Relaxed structures: Al0.125Ga0.875As/GaAs on GaAs(110)

Each layer is strained to the substrate's lattice, and an alloy is one quasirandom cell.

A superlattice of the two layers (Al4As64Ga60), relaxed in r2SCAN:
128
Lattice="7.9917 0 0 0 11.302 0 0 0 31.9685" pbc="T T T"
Al 7.99 -0.001 0.998
As 1.998 4.238 0.998
As 5.994 4.238 0.999
Ga 0 5.652 1.001
Ga 3.996 5.652 1.001
As 1.996 9.89 0.999
As 5.995 9.888 1
Ga 3.997 11.298 0.999
As 0 1.413 2.996
As 3.996 1.413 2.997
Ga 1.998 2.829 2.999
Ga 5.994 2.827 2.999
As 3.997 7.064 2.998
As 7.991 7.065 2.997
Ga 2 8.475 2.997
Ga 5.992 8.475 2.997
Ga 7.99 0 4.995
As 1.999 4.24 4.997
As 5.993 4.24 4.996
Ga 0 5.652 4.994
Ga 3.996 5.652 4.994
As 1.998 9.889 4.995
As 5.994 9.888 4.994
Ga 3.998 11.301 4.996
As 0.001 1.413 6.994
As 3.994 1.413 6.994
Al 1.997 2.827 6.992
Ga 5.993 2.825 6.992
As 0 7.064 6.993
As 3.996 7.062 6.992
Ga 2 8.475 6.994
Ga 5.992 8.475 6.994
Al 7.99 -0.001 8.991
As 1.998 4.238 8.99
As 5.994 4.238 8.992
Ga 0 5.652 8.993
Ga 3.996 5.652 8.993
As 1.996 9.89 8.992
As 5.995 9.888 8.993
Ga 3.997 11.298 8.992
As 0 1.413 10.988
As 3.996 1.413 10.99
Ga 1.998 2.829 10.991
Ga 5.994 2.827 10.992
As 3.997 7.064 10.991
As 7.991 7.065 10.99
Ga 2 8.475 10.989
Ga 5.992 8.475 10.99
Ga 7.99 0 12.987
As 1.999 4.24 12.989
As 5.993 4.24 12.988
Ga 0 5.652 12.986
Ga 3.996 5.652 12.986
As 1.998 9.889 12.988
As 5.994 9.888 12.987
Ga 3.998 11.301 12.988
As 0.001 1.413 14.987
As 3.994 1.413 14.986
Al 1.997 2.827 14.984
Ga 5.993 2.825 14.985
As 0 7.064 14.986
As 3.996 7.062 14.985
Ga 2 8.475 14.986
Ga 5.992 8.475 14.986
Ga 0 0 16.984
Ga 3.996 0 16.984
As 1.998 4.238 16.984
As 5.994 4.238 16.984
Ga 0 5.651 16.984
Ga 3.996 5.651 16.984
As 1.998 9.889 16.984
As 5.994 9.889 16.984
As 0 1.413 18.982
As 3.996 1.413 18.982
Ga 1.998 2.825 18.982
Ga 5.994 2.825 18.982
As 0 7.064 18.982
As 3.996 7.064 18.982
Ga 1.998 8.476 18.982
Ga 5.994 8.476 18.982
Ga 0 0 20.98
Ga 3.996 0 20.98
As 1.998 4.238 20.98
As 5.994 4.238 20.98
Ga 0 5.651 20.98
Ga 3.996 5.651 20.98
As 1.998 9.889 20.98
As 5.994 9.889 20.98
As 0 1.413 22.978
As 3.996 1.413 22.978
Ga 1.998 2.825 22.978
Ga 5.994 2.825 22.978
As 0 7.064 22.978
As 3.996 7.064 22.978
Ga 1.998 8.476 22.978
Ga 5.994 8.476 22.978
Ga 0 0 24.976
Ga 3.996 0 24.976
As 1.998 4.238 24.976
As 5.994 4.238 24.976
Ga 0 5.651 24.976
Ga 3.996 5.651 24.976
As 1.998 9.889 24.976
As 5.994 9.889 24.976
As 0 1.413 26.974
As 3.996 1.413 26.974
Ga 1.998 2.825 26.974
Ga 5.994 2.825 26.974
As 0 7.064 26.974
As 3.996 7.064 26.974
Ga 1.998 8.476 26.974
Ga 5.994 8.476 26.974
Ga 0 0 28.972
Ga 3.996 0 28.972
As 1.998 4.238 28.972
As 5.994 4.238 28.972
Ga 0 5.651 28.972
Ga 3.996 5.651 28.972
As 1.998 9.889 28.972
As 5.994 9.889 28.972
As 0 1.413 30.97
As 3.996 1.413 30.97
Ga 1.998 2.825 30.97
Ga 5.994 2.825 30.97
As 0 7.064 30.97
As 3.996 7.064 30.97
Ga 1.998 8.476 30.97
Ga 5.994 8.476 30.97
